Relaxed structures from a DFT study of these cases:
- interstitial N in Pt (Fm-3m)
- a neutral Pt vacancy in Pt (Fm-3m)
- N trapped at a vacancy in Pt (Fm-3m)
- N migration by the interstitial mechanism in Pt (Fm-3m)

They can include metastable forms, forms that only their symmetry keeps from distorting, and reference structures, such as a clean host or a free molecule. Many lattices were held, and may come from another functional. Learned potentials proposed many of the starting structures, and made any amorphous part.

A supercell (1 N and 108 Pt atoms), relaxed in r2SCAN:
109
Lattice="0 0 11.8328 11.8328 0 0 0 11.8328 0" pbc="T T T"
Pt 0.005 0.006 0.007
Pt 5.91 5.911 0.007
Pt 4.068 1.848 1.85
Pt 1.846 4.069 1.849
Pt 7.893 1.97 1.971
Pt 11.821 1.971 1.972
Pt 5.928 3.946 1.971
Pt 9.856 3.948 1.97
Pt 3.946 5.927 1.971
Pt 7.891 5.921 1.973
Pt 11.785 5.964 1.953
Pt 1.97 7.893 1.97
Pt 5.92 7.891 1.974
Pt 9.849 7.901 1.966
Pt 3.947 9.858 1.971
Pt 7.9 9.85 1.967
Pt 11.829 9.858 1.974
Pt 1.969 11.823 1.972
Pt 5.964 11.787 1.954
Pt 9.858 11.829 1.974
N 2.957 2.958 2.959
Pt 5.928 1.971 3.948
Pt 9.857 1.97 3.949
Pt 7.893 3.947 3.948
Pt 11.821 3.947 3.948
Pt 1.97 5.928 3.947
Pt 9.858 5.921 3.945
Pt 3.947 7.892 3.947
Pt 11.828 7.891 3.945
Pt 1.969 9.857 3.948
Pt 5.92 9.859 3.945
Pt 3.945 11.823 3.948
Pt 7.891 11.829 3.946
Pt 5.964 5.963 3.965
Pt 7.9 7.9 3.951
Pt 9.849 9.849 3.952
Pt 11.785 11.786 3.966
Pt 1.846 1.849 4.07
Pt 4.068 4.069 4.069
Pt 5.91 0.007 5.911
Pt 3.946 1.971 5.929
Pt 7.891 1.973 5.922
Pt 1.969 3.947 5.929
Pt 9.858 3.945 5.923
Pt 0.006 5.911 5.912
Pt 7.907 5.93 5.931
Pt 1.973 7.89 5.921
Pt 5.929 7.908 5.93
Pt 9.864 7.885 5.922
Pt 11.82 9.841 5.931
Pt 3.943 9.858 5.921
Pt 7.884 9.864 5.921
Pt 9.842 11.82 5.931
Pt 11.785 1.953 5.965
Pt 5.964 3.964 5.964
Pt 3.964 5.963 5.965
Pt 1.952 11.786 5.965
Pt 1.969 1.97 7.893
Pt 5.92 1.973 7.892
Pt 9.849 1.966 7.901
Pt 3.947 3.947 7.894
Pt 11.828 3.945 7.893
Pt 7.899 3.951 7.901
Pt 1.973 5.921 7.893
Pt 5.929 5.93 7.909
Pt 9.864 5.922 7.887
Pt 3.951 7.9 7.901
Pt 7.892 7.894 7.895
Pt 11.83 7.885 7.887
Pt 1.967 9.849 7.901
Pt 5.919 9.865 7.885
Pt 9.855 9.855 7.895
Pt 3.943 11.829 7.891
Pt 7.885 11.829 7.886
Pt 11.82 11.819 7.909
Pt 9.849 3.952 9.85
Pt 11.82 5.93 9.843
Pt 5.929 11.821 9.843
Pt 3.947 1.969 9.858
Pt 7.9 1.965 9.85
Pt 11.828 1.972 9.859
Pt 1.97 3.947 9.858
Pt 5.92 3.943 9.86
Pt 3.944 5.92 9.86
Pt 7.884 5.921 9.865
Pt 1.967 7.9 9.851
Pt 5.919 7.886 9.866
Pt 9.855 7.895 9.856
Pt 3.951 9.85 9.851
Pt 7.893 9.856 9.856
Pt 11.83 9.864 9.865
Pt 1.972 11.829 9.859
Pt 9.864 11.828 9.864
Pt 1.969 1.97 11.823
Pt 5.964 1.952 11.787
Pt 9.858 1.972 11.829
Pt 3.946 3.945 11.824
Pt 7.891 3.944 11.829
Pt 11.785 3.964 11.786
Pt 9.841 5.931 11.82
Pt 1.953 5.964 11.787
Pt 3.944 7.892 11.831
Pt 7.884 7.886 11.83
Pt 11.82 7.908 11.82
Pt 5.929 9.843 11.822
Pt 1.973 9.859 11.83
Pt 9.864 9.864 11.83
Pt 3.964 11.787 11.787
Pt 7.908 11.82 11.821

A supercell (1 N and 107 Pt atoms), relaxed in r2SCAN:
108
Lattice="0 0 11.8328 11.8328 0 0 0 11.8328 0" pbc="T T T"
Pt 3.944 0.016 0.017
Pt 7.885 0.012 0.013
Pt 5.917 1.982 0
Pt 9.894 1.982 0.035
Pt 0.007 3.895 0.047
Pt 7.903 3.939 0.012
Pt 3.946 3.953 0.022
Pt 1.962 5.898 0.016
Pt 5.909 5.905 0.005
Pt 9.874 5.894 0.018
Pt 7.852 7.842 0.02
Pt 0 7.885 0.009
Pt 3.941 7.882 0
Pt 1.982 9.882 0.023
Pt 5.912 9.859 0.002
Pt 1.997 2.025 0.064
Pt 9.736 9.757 0.142
Pt 0.131 0.196 0.196
Pt 5.917 -0.001 1.983
Pt 9.894 0.035 1.982
Pt 1.997 0.062 2.025
Pt 3.963 1.988 1.988
Pt 7.905 1.965 1.965
Pt 1.934 3.906 1.98
Pt 5.923 3.946 1.98
Pt 9.914 3.886 1.967
Pt -0.001 5.897 1.972
Pt 3.942 5.924 1.981
Pt 7.876 5.901 1.989
Pt 9.843 7.84 2.023
Pt 1.966 7.895 1.971
Pt 5.896 7.871 1.991
Pt 7.829 9.831 2.029
Pt 0.006 9.875 1.985
Pt 3.954 9.857 1.983
Pt 0.007 0.046 3.895
Pt 7.903 0.012 3.939
Pt 1.934 1.979 3.906
Pt 5.923 1.98 3.946
Pt 9.913 1.967 3.887
Pt 0.004 3.879 3.879
Pt 3.925 3.937 3.937
Pt 7.91 3.925 3.925
Pt 1.951 5.894 3.925
Pt 9.876 5.878 3.938
Pt 0 7.885 3.948
Pt 3.928 7.881 3.949
Pt 1.966 9.882 3.94
Pt 9.872 9.876 3.938
Pt 3.946 0.022 3.954
Pt 5.91 5.903 3.955
Pt 7.886 7.87 3.97
Pt 5.904 9.857 3.966
Pt 1.962 0.016 5.898
Pt 5.91 0.005 5.905
Pt 9.873 0.018 5.894
Pt -0.001 1.972 5.897
Pt 3.943 1.981 5.923
Pt 7.876 1.989 5.901
Pt 1.952 3.925 5.893
Pt 9.876 3.937 5.879
Pt 5.911 3.955 5.903
Pt 0.002 5.904 5.904
Pt 3.931 5.902 5.903
Pt 7.902 5.909 5.91
Pt 1.976 7.877 5.897
Pt 5.918 7.88 5.92
Pt 9.866 7.885 5.911
Pt 0.002 9.86 5.921
Pt 3.943 9.862 5.902
Pt 7.896 9.866 5.908
Pt 7.852 0.019 7.843
Pt 9.843 2.023 7.841
Pt 0 0.009 7.885
Pt 3.941 0 7.882
Pt 1.966 1.971 7.894
Pt 5.897 1.991 7.872
Pt 0.001 3.947 7.886
Pt 3.928 3.948 7.882
Pt 7.885 3.97 7.871
Pt 1.976 5.896 7.877
Pt 5.918 5.92 7.881
Pt 9.867 5.91 7.886
Pt 0.018 7.861 7.861
Pt 3.95 7.877 7.877
Pt 7.899 7.892 7.892
Pt 2.009 9.856 7.855
Pt 5.912 9.859 7.882
Pt 9.858 9.87 7.885
Pt 9.735 0.142 9.757
Pt 7.829 2.029 9.832
Pt 0.109 9.776 9.776
Pt 1.982 0.022 9.882
Pt 5.913 0.001 9.86
Pt 0.007 1.984 9.875
Pt 3.954 1.982 9.857
Pt 1.966 3.939 9.882
Pt 9.873 3.938 9.877
Pt 5.904 3.965 9.858
Pt 0.002 5.921 9.86
Pt 3.943 5.902 9.862
Pt 7.896 5.907 9.867
Pt 2.009 7.855 9.855
Pt 5.912 7.882 9.859
Pt 9.858 7.884 9.869
Pt 3.942 9.866 9.867
Pt 7.88 9.863 9.864
N 10.853 10.907 10.906

A supercell (1 N and 107 Pt atoms), relaxed in r2SCAN:
108
Lattice="0 0 11.8328 11.8328 0 0 0 11.8328 0" pbc="T T T"
Pt 9.927 1.904 0.019
Pt 0.006 3.924 0.005
Pt 7.906 11.826 0.006
N 0.776 11.055 0.778
Pt 5.915 0.003 1.972
Pt 9.86 0.003 1.965
Pt 1.995 0.103 1.995
Pt 3.963 2.003 1.967
Pt 7.905 1.963 1.964
Pt 11.829 1.971 1.965
Pt 1.968 3.947 1.969
Pt 5.933 3.945 1.977
Pt 9.869 3.925 1.964
Pt 3.945 5.918 1.974
Pt 7.887 5.898 1.976
Pt 11.828 5.917 1.97
Pt 1.964 7.897 1.965
Pt 5.914 7.886 1.974
Pt 9.829 7.869 1.966
Pt 11.728 9.837 1.995
Pt 3.935 9.867 1.965
Pt 7.885 9.863 1.969
Pt 3.949 0.01 3.95
Pt 5.92 1.977 3.946
Pt 9.867 1.964 3.943
Pt 7.899 3.933 3.949
Pt 3.949 3.95 3.95
Pt 1.972 5.918 3.945
Pt 5.918 5.914 3.948
Pt 9.855 5.912 3.945
Pt 3.937 7.894 3.938
Pt 7.882 7.883 3.95
Pt 11.821 7.883 3.949
Pt 1.964 9.868 3.935
Pt 5.914 9.858 3.946
Pt 7.868 0.002 3.966
Pt 11.821 0.01 3.951
Pt 1.966 2.002 3.963
Pt 11.829 3.964 3.965
Pt 9.829 9.866 3.964
Pt 1.971 0.003 5.915
Pt 5.921 0.004 5.922
Pt 9.857 0.002 5.932
Pt 3.945 1.978 5.92
Pt 7.899 1.974 5.928
Pt 11.829 1.975 5.932
Pt 1.975 3.945 5.933
Pt 5.925 3.94 5.925
Pt 9.858 3.933 5.927
Pt 3.947 5.914 5.917
Pt 7.892 5.907 5.925
Pt 11.827 5.911 5.921
Pt 1.972 7.887 5.914
Pt 5.918 7.884 5.918
Pt 9.855 7.887 5.921
Pt 3.944 9.859 5.914
Pt 7.887 9.856 5.934
Pt 11.829 9.861 5.915
Pt 3.965 0.003 7.868
Pt 7.896 0.005 7.897
Pt 9.884 1.948 7.926
Pt 1.964 1.963 7.906
Pt 5.927 1.974 7.898
Pt 3.948 3.934 7.898
Pt 7.907 3.925 7.907
Pt 11.827 3.936 7.897
Pt 1.976 5.899 7.887
Pt 5.925 5.907 7.891
Pt 9.858 5.905 7.899
Pt 3.949 7.883 7.882
Pt 7.898 7.883 7.898
Pt 11.829 7.867 7.869
Pt 1.969 9.863 7.886
Pt 5.932 9.855 7.887
Pt 9.869 9.868 7.907
Pt 0.006 11.826 7.908
Pt 1.966 7.869 9.83
Pt 3.963 9.866 9.83
Pt 1.966 0.003 9.861
Pt 5.93 0.003 9.857
Pt 0.019 1.904 9.928
Pt 7.925 1.948 9.884
Pt 3.943 1.966 9.867
Pt 1.964 3.927 9.869
Pt 5.927 3.934 9.857
Pt 9.884 3.906 9.884
Pt 3.945 5.912 9.854
Pt 7.899 5.904 9.858
Pt 11.829 5.901 9.857
Pt 5.92 7.886 9.855
Pt 9.867 7.89 9.867
Pt 7.904 9.868 9.869
Pt 11.829 9.868 9.862
Pt 9.926 11.813 9.927
Pt 1.995 9.837 11.73
Pt 3.951 0.011 11.823
Pt 1.966 1.972 11.829
Pt 5.931 1.976 11.83
Pt 7.896 3.935 11.827
Pt 3.966 3.965 11.83
Pt 1.97 5.918 11.829
Pt 5.921 5.91 11.828
Pt 9.857 5.9 11.829
Pt 3.949 7.882 11.822
Pt 7.868 7.866 11.829
Pt 11.821 7.882 11.821
Pt 5.914 9.861 11.83
Pt 9.86 9.867 11.829
